Relaxed surfaces of Li2TaO3 (Immm)

Miller indices refer to the conventional cell with roughly a = 2.9 Å, b = 4.0 Å, c = 9.7 Å. A slab's termination, or an adsorbate's site, needn't be the most stable one. Unless it was free, the lattice is the bulk crystal's, which may come from another functional.

A (105) slab with O added as an adsorbate (20 Li, 31 O and 10 Ta atoms), relaxed in RPBE with the first 34 atoms held:
61
Lattice="8.0975 0 0 -2.0244 8.7909 0 0 0 22.8613" pbc="T T F"
Li 0 2.149 6.533
Li 4.049 2.149 6.533
O 2.024 2.177 6.598
O 6.073 2.177 6.598
O 0 4.13 7.008
O 4.049 4.13 7.008
Ta 2.024 4.158 7.1
Ta 6.073 4.158 7.1
O 2.024 6.056 7.326
O 6.073 6.056 7.326
Li 0 6.296 7.543
Li 4.049 6.296 7.543
Li 2.024 7.964 7.904
Li 6.073 7.964 7.904
O 0 8.22 7.988
O 4.049 8.22 7.988
O 0 1.473 8.533
O 4.049 1.473 8.533
Ta 2.024 1.351 8.599
Ta 6.073 1.351 8.599
O 2.024 3.59 9.024
O 6.073 3.59 9.024
Li 0 3.762 9.281
Li 4.049 3.762 9.281
Li 2.024 5.637 9.454
Li 6.073 5.637 9.454
O 0 5.809 9.71
O 4.049 5.809 9.71
Ta 0 7.883 10.181
O 2.024 7.883 10.181
Ta 4.049 7.883 10.181
O 6.073 7.883 10.181
O 2.024 1.166 10.651
O 6.073 1.166 10.651
Li 4.045 1.161 10.8
Li 0.004 1.401 11.017
Li 1.91 3.157 11.084
Li 6.191 3.172 11.108
O 0.005 3.463 11.303
O 4.043 3.345 11.387
Ta -0.001 5.449 11.768
O 6.061 5.445 11.822
O 2.037 5.466 11.833
Ta 4.051 5.647 11.781
O -0.003 7.451 12.339
O 4.051 7.536 12.378
Li 1.983 7.767 12.481
Li 6.111 7.826 12.487
Li 1.998 0.637 12.798
Li 6.103 0.68 12.825
O 4.038 0.903 12.93
O 0.01 0.928 12.968
Ta 4.046 2.792 13.206
O 2.101 2.79 13.586
O 5.999 2.776 13.564
O -0.002 4.711 13.718
O 4.052 4.777 13.73
Ta 0.006 2.652 13.877
Li 2.022 4.784 13.877
Li 6.078 4.781 13.877
O -0.007 2.322 15.596

A (105) slab (20 Li, 30 O and 10 Ta atoms), relaxed in RPBE with the first 34 atoms held:
60
Lattice="8.0975 0 0 -2.0244 8.7909 0 0 0 22.8613" pbc="T T F"
Li 0 2.149 6.533
Li 4.049 2.149 6.533
O 2.024 2.177 6.598
O 6.073 2.177 6.598
O 0 4.13 7.008
O 4.049 4.13 7.008
Ta 2.024 4.158 7.1
Ta 6.073 4.158 7.1
O 2.024 6.056 7.326
O 6.073 6.056 7.326
Li 0 6.296 7.543
Li 4.049 6.296 7.543
Li 2.024 7.964 7.904
Li 6.073 7.964 7.904
O 0 8.22 7.988
O 4.049 8.22 7.988
O 0 1.473 8.533
O 4.049 1.473 8.533
Ta 2.024 1.351 8.599
Ta 6.073 1.351 8.599
O 2.024 3.59 9.024
O 6.073 3.59 9.024
Li 0 3.762 9.281
Li 4.049 3.762 9.281
Li 2.024 5.637 9.454
Li 6.073 5.637 9.454
O 0 5.809 9.71
O 4.049 5.809 9.71
Ta 0 7.883 10.181
O 2.024 7.883 10.181
Ta 4.049 7.883 10.181
O 6.073 7.883 10.181
O 2.024 1.166 10.651
O 6.073 1.166 10.651
Li 4.046 1.185 10.845
Li 0.004 1.426 11.053
Li 1.925 3.147 11.112
Li 6.175 3.158 11.131
O 0.003 3.503 11.175
O 4.046 3.344 11.449
Ta -0.001 5.409 11.743
O 2.034 5.444 11.841
O 6.064 5.43 11.835
Ta 4.05 5.604 11.791
O -0.001 7.43 12.333
O 4.05 7.504 12.375
Li 1.98 7.726 12.464
Li 6.116 7.758 12.478
Li 2.012 0.583 12.874
Li 6.088 0.621 12.914
O 4.041 0.87 12.977
O 0.009 0.861 13.088
Ta 4.046 2.751 13.299
O 2.049 2.733 13.645
O 6.051 2.721 13.631
O -0.001 4.618 13.712
O 4.051 4.749 13.75
Ta 0.006 2.596 13.873
Li 2.004 4.737 13.887
Li 6.095 4.734 13.89

A (105) slab with Cl added as an adsorbate (1 Cl, 20 Li, 30 O and 10 Ta atoms), relaxed in RPBE with the first 34 atoms held:
61
Lattice="8.0975 0 0 -2.0244 8.7909 0 0 0 22.8613" pbc="T T F"
Li 0 2.149 6.533
Li 4.049 2.149 6.533
O 2.024 2.177 6.598
O 6.073 2.177 6.598
O 0 4.13 7.008
O 4.049 4.13 7.008
Ta 2.024 4.158 7.1
Ta 6.073 4.158 7.1
O 2.024 6.056 7.326
O 6.073 6.056 7.326
Li 0 6.296 7.543
Li 4.049 6.296 7.543
Li 2.024 7.964 7.904
Li 6.073 7.964 7.904
O 0 8.22 7.988
O 4.049 8.22 7.988
O 0 1.473 8.533
O 4.049 1.473 8.533
Ta 2.024 1.351 8.599
Ta 6.073 1.351 8.599
O 2.024 3.59 9.024
O 6.073 3.59 9.024
Li 0 3.762 9.281
Li 4.049 3.762 9.281
Li 2.024 5.637 9.454
Li 6.073 5.637 9.454
O 0 5.809 9.71
O 4.049 5.809 9.71
Ta 0 7.883 10.181
O 2.024 7.883 10.181
Ta 4.049 7.883 10.181
O 6.073 7.883 10.181
O 2.024 1.166 10.651
O 6.073 1.166 10.651
Li 4.047 1.172 10.799
Li 0.001 1.291 10.904
Li 1.955 3.168 11.153
Li 6.143 3.175 11.157
O 0.001 3.426 11.449
O 4.048 3.407 11.366
Ta 0 5.549 11.783
O 2.03 5.496 11.836
O 6.067 5.493 11.834
Ta 4.049 5.622 11.772
O 0.001 7.51 12.349
O 4.047 7.54 12.365
Li 2.011 7.775 12.499
Li 6.086 7.793 12.45
Li 2.018 0.665 12.79
Li 6.08 0.68 12.8
O 0.003 0.928 12.905
O 4.046 0.91 12.976
Ta 4.048 2.805 13.213
O 2.043 2.822 13.405
O 6.054 2.818 13.402
Ta 0.001 2.74 13.506
O 0 4.8 13.716
O 4.049 4.774 13.758
Li 2.018 4.798 13.894
Li 6.079 4.803 13.895
Cl -0.002 2.388 15.894

A (105) slab (14 Li, 21 O and 7 Ta atoms), relaxed in r2SCAN with the first 14 atoms held:
42
Lattice="3.9985 0 0 -1.9992 8.6021 0 0 0 25.856" pbc="T T F"
Ta 0 7.675 11.34
O 1.999 7.675 11.34
O 1.999 1.115 11.822
Li 0 1.269 12.054
Li 1.999 3.097 12.214
O 0 3.251 12.446
Ta 0 5.293 12.928
O 1.999 5.293 12.928
O 0 7.335 13.41
Li 1.999 7.489 13.642
Li 1.999 0.714 13.802
O 0 0.869 14.034
Ta 0 2.911 14.516
O 1.999 2.911 14.516
Li 0 2.021 7.744
O 1.999 2.088 7.738
O 0 3.961 8.274
Ta 1.999 3.982 8.376
O 1.999 5.861 8.536
Li 0 6.059 8.825
Li 1.999 7.723 9.038
O 0 7.933 9.174
O 0 1.365 9.699
Ta 1.999 1.244 9.796
O 1.999 3.421 10.218
Li 0 3.627 10.509
Li 1.999 5.593 10.774
O 0 5.578 10.876
O 0 5.008 14.98
Li 1.999 4.993 15.082
Li 0 6.959 15.347
O 1.999 7.164 15.638
Ta 0 0.74 16.06
O 1.999 0.619 16.157
O 0 2.653 16.681
Li 1.999 2.863 16.818
Li 0 4.527 17.031
O 1.999 4.725 17.319
Ta 1.999 6.604 17.48
O 0 6.625 17.582
O 1.999 8.498 18.117
Li 0 8.565 18.112

A (101) slab (10 Li, 15 O and 5 Ta atoms), relaxed in r2SCAN with the first 10 atoms held:
30
Lattice="3.9985 0 0 -1.9992 4.9814 0 0 0 27.7609" pbc="T T F"
O 0 0.234 12.004
Li 1.999 0.502 12.084
O 0 3.336 12.935
Ta 1.999 3.336 12.935
Li 0 1.189 13.785
O 1.999 1.456 13.865
O 1.999 4.393 14.746
Li 0 4.66 14.826
O 0 2.513 15.677
Ta 1.999 2.513 15.677
O 0 4.942 7.529
Ta 1.999 4.896 7.707
O 1.999 3.036 8.173
Li 0 3.024 8.364
O 0 1.246 9.166
Li 1.999 1.404 9.221
O 0 4.177 10.203
Ta 1.999 4.205 10.172
Li 0 2.071 11.023
O 1.999 2.337 11.068
Li 0 0.405 16.571
O 1.999 0.721 16.757
O 1.999 3.301 17.574
Li 0 3.706 17.603
O 0 1.51 18.632
Ta 1.999 1.492 18.755
Li 1.999 4.355 19.315
O 0 4.692 19.393
O 1.999 2.614 20.246
Li 0 2.996 20.333

A (031) slab (16 Li, 24 O and 8 Ta atoms), relaxed in r2SCAN with the first 18 atoms held:
48
Lattice="2.863 0 0 1.4315 14.4529 0 0 0 25.2629" pbc="T T F"
Li 1.432 12.075 10.711
O 2.863 10.281 10.962
Li 1.432 8.486 11.213
O 2.863 7.074 11.41
Ta 1.432 5.555 11.622
O 2.863 4.037 11.834
Li 1.432 2.624 12.031
O 2.863 0.83 12.282
Li 2.863 13.488 12.533
O 1.432 12.076 12.73
Ta 2.863 10.557 12.942
O 1.432 9.039 13.154
Li 2.863 7.626 13.351
O 1.432 5.832 13.602
Li 2.863 4.037 13.853
O 1.432 2.625 14.05
Ta 2.863 1.106 14.262
O 2.863 14.041 14.474
O 2.863 6.011 7.099
O 2.863 3.308 7.625
Li 2.863 7.759 7.68
Ta 1.432 4.771 7.811
Li 1.432 1.712 7.97
O 1.432 8.894 8.302
O 2.863 0.267 8.377
Li 2.863 13.207 8.409
O 1.432 11.646 8.572
Ta 2.863 10.229 9.019
O 1.432 5.017 9.649
Li 2.863 3.367 9.978
O 1.432 2.036 10.1
Ta 2.863 0.51 10.241
O 2.863 13.46 10.528
Li 1.432 12.731 14.624
O 2.863 10.851 14.95
Li 1.432 8.981 15.134
O 2.863 7.685 15.369
Ta 1.432 6.141 15.611
Li 1.432 2.875 16.027
O 2.863 4.63 15.992
O 2.863 1.376 16.157
Li 2.863 14.396 16.551
Ta 2.863 11.138 16.796
O 1.432 12.616 16.981
Li 2.863 8.116 17.425
O 1.432 9.761 17.396
O 1.432 6.556 17.524
Li 2.863 5.465 17.816

A (010) slab (12 Li, 18 O and 6 Ta atoms), relaxed in r2SCAN:
36
Lattice="2.863 0 0 0 9.5426 0 0 0 24.8962" pbc="T T F"
O 1.432 1.444 7.18
O 1.432 8.099 7.18
Li 0 3.167 7.278
Li 0 6.376 7.278
O 1.432 4.771 7.436
Ta 0 0 7.589
Ta 1.432 4.771 9.304
O 0 3.22 9.386
O 0 6.323 9.386
O 0 0 9.454
Li 1.432 1.883 9.472
Li 1.432 7.66 9.472
O 1.432 1.547 11.436
Li 0 2.976 11.427
O 1.432 4.771 11.413
Li 0 6.566 11.427
O 1.432 7.996 11.436
Ta 0 0 11.541
Ta 1.432 4.771 13.355
O 0 0 13.483
Li 1.432 1.795 13.47
O 0 3.225 13.461
O 0 6.318 13.461
Li 1.432 7.747 13.47
Li 0 2.888 15.424
O 1.432 4.771 15.442
Li 0 6.654 15.424
O 1.432 1.551 15.51
O 1.432 7.991 15.51
Ta 0 0 15.592
Ta 1.432 4.771 17.308
O 0 0 17.461
Li 1.432 1.605 17.618
Li 1.432 7.938 17.618
O 0 3.328 17.717
O 0 6.215 17.717

A (103) slab (10 Li, 15 O and 5 Ta atoms), relaxed in r2SCAN with the first 6 atoms held:
30
Lattice="3.9985 0 0 -1.9992 6.4194 0 0 0 23.7087" pbc="T T F"
Li 1.999 4.788 11.706
O 1.999 2.771 11.816
O 0 0.673 11.854
Ta 1.999 0.673 11.854
O 0 4.995 11.893
Li 0 2.978 12.003
O 0 0.165 7.446
Li 0 2.339 7.544
O 0 4.624 7.549
Li 1.999 0.476 7.613
Ta 1.999 4.706 7.627
O 1.999 2.607 7.704
Li 0 0.345 9.615
O 1.999 4.585 9.603
O 1.999 0.427 9.683
O 0 2.521 9.735
Ta 1.999 2.458 9.809
Li 0 4.863 9.839
Li 1.999 2.903 13.87
Ta 0 5.308 13.899
O 1.999 0.92 14.025
O 1.999 5.245 13.974
Li 0 1.002 14.094
O 0 3.181 14.105
O 0 5.159 16.005
Li 1.999 0.871 16.096
Ta 0 3.06 16.082
O 1.999 3.142 16.16
Li 1.999 5.427 16.165
O 0 1.181 16.263

A (001) slab (6 Li, 9 O and 3 Ta atoms), relaxed in r2SCAN:
18
Lattice="2.863 0 0 0 3.9985 0 0 0 28.0671" pbc="T T F"
Li 0 0 7.691
O 0 1.999 7.74
O 1.432 0 9.183
Ta 1.432 1.999 9.233
O 0 1.999 10.778
Li 0 0 11.113
Li 1.432 1.999 12.206
O 1.432 0 12.489
Ta 0 0 14.034
O 0 1.999 14.034
O 1.432 0 15.578
Li 1.432 1.999 15.861
Li 0 0 16.954
O 0 1.999 17.289
Ta 1.432 1.999 18.835
O 1.432 0 18.884
O 0 1.999 20.327
Li 0 0 20.376

A (101) slab (20 Li, 30 O and 10 Ta atoms), relaxed in r2SCAN with the first 24 atoms held:
60
Lattice="3.9985 0 0 0 9.9628 0 0 0 28.6113" pbc="T T F"
O 0 0.234 12.004
O 1.999 5.216 12.004
Li 1.999 0.502 12.084
Li 0 5.483 12.084
O 0 3.336 12.935
Ta 1.999 3.336 12.935
Ta 0 8.317 12.935
O 1.999 8.317 12.935
Li 0 1.189 13.785
Li 1.999 6.17 13.785
O 1.999 1.456 13.865
O 0 6.437 13.865
O 1.999 4.393 14.746
O 0 9.375 14.746
Li 0 4.66 14.826
Li 1.999 9.642 14.826
O 0 2.513 15.677
Ta 1.999 2.513 15.677
Ta 0 7.495 15.677
O 1.999 7.495 15.677
Li 0 0.366 16.527
Li 1.999 5.347 16.527
O 1.999 0.633 16.607
O 0 5.615 16.607
O 1.999 9.927 7.536
Ta 0 9.863 7.721
Li 1.999 7.761 8.226
O 0 7.99 8.191
Li 0 3.142 8.305
O 1.999 3.389 8.387
O 0 1.33 9.073
Li 1.999 1.535 9.139
O 1.999 6.15 9.293
Li 0 6.414 9.308
Ta 1.999 4.391 9.947
O 0 4.354 10.063
Ta 0 9.183 10.191
O 1.999 9.21 10.242
Li 0 2.148 10.972
O 1.999 2.551 11.046
Li 1.999 7.085 11.07
O 0 7.329 11.07
O 1.999 3.502 17.541
Li 0 3.745 17.541
O 0 8.28 17.566
Li 1.999 8.682 17.64
O 0 1.621 18.369
Ta 1.999 1.648 18.42
O 1.999 6.476 18.549
Ta 0 6.439 18.665
Li 1.999 4.417 19.303
O 0 4.681 19.318
Li 0 9.295 19.473
O 1.999 9.5 19.539
O 0 7.441 20.224
Li 1.999 7.689 20.306
O 1.999 2.841 20.421
Li 0 3.07 20.385
Ta 1.999 0.967 20.89
O 0 0.903 21.075

A (132) slab (18 Li, 27 O and 9 Ta atoms), relaxed in r2SCAN with the first 20 atoms held:
54
Lattice="5.3676 0 0 -1.5877 8.6875 0 0 0 25.2327" pbc="T T F"
O 3.272 5.653 10.755
Ta 2.291 7.495 10.964
O 2.897 0.65 11.173
Li 2.012 2.45 11.409
O 0.782 4.401 11.55
Li -0.447 6.351 11.69
O -1.332 8.151 11.926
Ta 4.642 1.306 12.135
O 3.661 3.148 12.345
Li 2.775 4.949 12.58
O 1.546 6.899 12.721
Li 1.905 0.162 12.862
O 1.019 1.962 13.097
Ta 0.038 3.804 13.307
O -0.943 5.647 13.516
Li 3.539 7.447 13.752
O 3.897 0.71 13.892
Li 2.668 2.66 14.033
O 1.782 4.461 14.269
Ta 0.801 6.303 14.478
O 0.137 8.193 6.993
Li 2.776 1.101 7.142
Li 1.424 6.889 7.261
O 4.449 1.906 7.552
Ta 0.187 0.283 7.702
Li 3.538 3.713 7.929
O 2.352 5.437 8.025
Ta 0.701 2.621 8.817
O -0.277 4.419 8.79
Li 4.163 6.126 9.029
O 3.282 7.991 9.226
O 2.471 3.157 9.539
Ta 1.536 5.038 9.652
O 0.595 6.857 10.038
Li -0.302 8.623 10.309
O 0.123 1.855 10.475
Li 4.084 3.895 10.526
O -0.142 8.189 14.686
Li 0.342 1.158 14.884
O 4.632 3.293 15.067
Li 3.482 5.297 15.327
O 2.532 7.023 15.531
Ta 3.076 0.057 15.846
O 2.287 1.939 16.11
O 0.072 5.743 16.12
Li 1.206 3.89 16.336
Li -0.971 7.421 16.469
O 4.679 0.925 16.594
Ta 3.953 2.966 16.796
O 2.875 4.449 17.082
Li 1.518 6.193 17.299
O 0.621 8.175 17.365
Li 0.942 1.37 17.543
O 0.06 3.099 17.853

A (035) slab (20 Li, 30 O and 10 Ta atoms), relaxed in r2SCAN with the first 24 atoms held:
60
Lattice="2.863 0 0 1.4315 17.4589 0 0 0 25.551" pbc="T T F"
Li 1.432 14.351 10.728
Li 1.432 7.209 10.838
O 1.432 10.78 10.783
O 1.432 3.322 11.115
Ta 2.863 16.981 11.33
O 2.863 13.182 11.545
Li 2.863 9.294 11.821
Li 2.863 2.153 11.931
O 2.863 5.723 11.876
O 1.432 15.724 12.208
Ta 1.432 11.925 12.422
O 1.432 8.125 12.637
Li 1.432 4.238 12.914
O 1.432 0.667 12.969
Li 2.863 14.555 13.024
O 2.863 10.668 13.3
Ta 2.863 6.868 13.515
O 2.863 3.069 13.73
Li 1.432 16.64 14.006
Li 1.432 9.499 14.117
O 1.432 13.069 14.062
O 1.432 5.611 14.393
Ta 1.432 1.812 14.608
O 2.863 15.471 14.823
Li 1.432 17.305 6.292
O 2.863 16.279 6.692
Li 1.432 3.236 7.531
Li 1.432 11.742 7.519
O 1.432 8.113 7.67
O 1.432 13.526 7.903
Ta 2.863 15.032 8.024
Li 2.863 6.932 8.346
O 2.863 10.74 8.274
O 2.863 3.26 8.704
Ta 1.432 9.355 8.95
O 1.432 5.754 9.362
Li 1.432 1.922 9.671
O 2.863 15.633 9.824
Li 2.863 11.763 9.934
O 2.863 8.376 10.088
Ta 2.863 4.504 10.15
O 2.863 0.751 10.455
Li 2.863 12.153 14.839
O 2.863 8.221 15.062
Li 2.863 4.431 15.205
O 2.863 0.636 15.412
Ta 1.432 14.53 15.979
O 1.432 3.093 16.145
O 2.863 13.059 16.549
Ta 2.863 8.558 16.917
O 1.432 10.034 17.091
Li 2.863 0.242 17.159
Li 1.432 11.9 17.19
O 1.432 15.647 17.474
O 1.432 7.384 17.783
Ta 1.432 2.761 18.015
O 1.432 0.893 18.244
Li 2.863 16.351 18.393
Li 1.432 5.596 18.525
O 2.863 4.227 18.636

A (132) slab (36 Li, 54 O and 18 Ta atoms), relaxed in r2SCAN with the first 42 atoms held:
108
Lattice="8.8314 0 0 1.93 10.5604 0 0 0 25.442" pbc="T T F"
O 5.938 1.045 10.755
O 6.903 6.326 10.755
Ta 7.926 1.679 10.964
Ta 8.891 6.96 10.964
O 1.083 2.313 11.173
O 2.048 7.593 11.173
Li 3.014 2.861 11.409
Li 3.979 8.141 11.409
O 5.153 3.719 11.55
O 6.118 9 11.55
Li 7.292 4.578 11.69
Li 8.258 9.858 11.69
O 9.223 5.125 11.926
O 10.188 10.406 11.926
Ta 1.415 0.479 12.135
Ta 2.38 5.759 12.135
O 3.404 1.113 12.345
O 4.369 6.393 12.345
Li 5.334 1.661 12.58
Li 6.299 6.941 12.58
O 7.474 2.519 12.721
O 8.439 7.799 12.721
Li 0.782 3.378 12.862
Li 1.747 8.658 12.862
O 2.712 3.925 13.097
O 3.677 9.205 13.097
Ta 4.701 4.559 13.307
Ta 5.666 9.839 13.307
O 6.689 5.193 13.516
O 7.654 10.473 13.516
Li 7.655 0.46 13.752
Li 8.62 5.74 13.752
O 0.963 1.319 13.892
O 1.928 6.599 13.892
Li 3.102 2.177 14.033
Li 4.067 7.457 14.033
O 5.032 2.725 14.269
O 5.997 8.005 14.269
Ta 7.021 3.359 14.478
Ta 7.986 8.639 14.478
O 9.01 3.993 14.687
O 9.975 9.273 14.687
O 9.933 8.694 7.387
O 3.076 5.661 7.538
O 2.075 0.434 7.601
Li 8.619 7.42 7.74
Ta 2.2 10.146 7.684
Li 4.04 1.042 7.839
Li 4.931 6.254 7.926
O 6.085 1.87 8.082
O 6.787 7.138 8.074
Li 8.298 2.634 8.205
Li 2.128 7.163 8.198
O 1.343 3.393 8.372
Ta 2.988 4.231 8.666
Ta 4.381 9.336 8.837
O 6.325 9.993 8.793
O 5.083 4.536 8.861
Li 7.344 5.434 9.048
Li 8.2 10.55 8.965
O 8.421 0.728 9.192
Li 1.77 1.699 9.194
O 3.674 2.369 9.341
O 9.224 6.189 9.255
Ta 5.688 2.783 9.613
O 4.542 7.502 9.561
Ta 6.602 8.105 9.663
O 7.602 3.5 9.885
Li 9.435 4.192 10.1
O 8.513 8.788 10.072
Li 10.405 9.292 10.313
O 2.709 4.859 10.41
O 3.838 10.218 10.448
Li 5.007 5.724 10.516
Li 4.107 0.393 10.578
Li 2.008 4.645 14.864
Li 3.039 9.874 14.926
O 3.406 0.179 15.032
O 4.208 5.38 14.994
Li 6.472 6.306 15.129
Li 5.512 0.846 15.342
O 8.364 6.81 15.37
O 7.345 1.538 15.557
Ta 0.428 2.255 15.829
Ta 1.444 7.493 15.779
O 3.504 8.096 15.881
O 2.441 2.669 16.101
Li 4.346 3.339 16.248
O 7.653 9.41 16.187
O 6.526 4.31 16.25
Li 9.533 10.165 16.394
Li 8.677 5.048 16.477
O 1.033 0.502 16.581
O 1.721 5.605 16.649
Ta 3.665 6.263 16.605
Ta 3.128 0.807 16.776
O 4.773 1.645 17.07
Li 6.649 2.404 17.237
Li 5.918 8.435 17.244
O 8.862 3.168 17.36
O 10.09 8.461 17.368
Li 3.115 9.344 17.516
Li 2.076 3.996 17.603
Li 8.258 8.178 17.702
O 4.04 4.604 17.841
Ta 5.846 5.452 17.758
O 4.97 9.938 17.904
O 6.944 6.904 18.055

A (011) slab (8 Li, 12 O and 4 Ta atoms), relaxed in r2SCAN with the first 10 atoms held:
24
Lattice="2.863 0 0 1.4315 5.1732 0 0 0 29.1003" pbc="T T F"
Ta 2.863 3.09 11.73
O 1.432 1.676 12.323
Li 2.863 0.361 12.874
O 2.863 3.863 13.574
Li 1.432 2.192 14.275
O 2.863 0.877 14.826
Ta 2.863 4.636 15.418
O 1.432 3.222 16.011
Li 2.863 1.907 16.562
O 1.432 0.235 17.262
O 1.432 2.582 7.3
Ta 2.863 1.49 8.155
O 1.432 0.039 8.404
Li 1.432 3.972 8.754
O 2.863 2.214 9.87
Li 1.432 0.558 10.639
O 1.432 4.485 11.06
Li 1.432 3.776 17.944
O 2.863 2.453 18.469
Ta 1.432 1.062 19.118
O 1.432 4.856 19.816
Li 2.863 3.38 20.273
O 1.432 1.935 20.84
Li 2.863 1.007 21.528
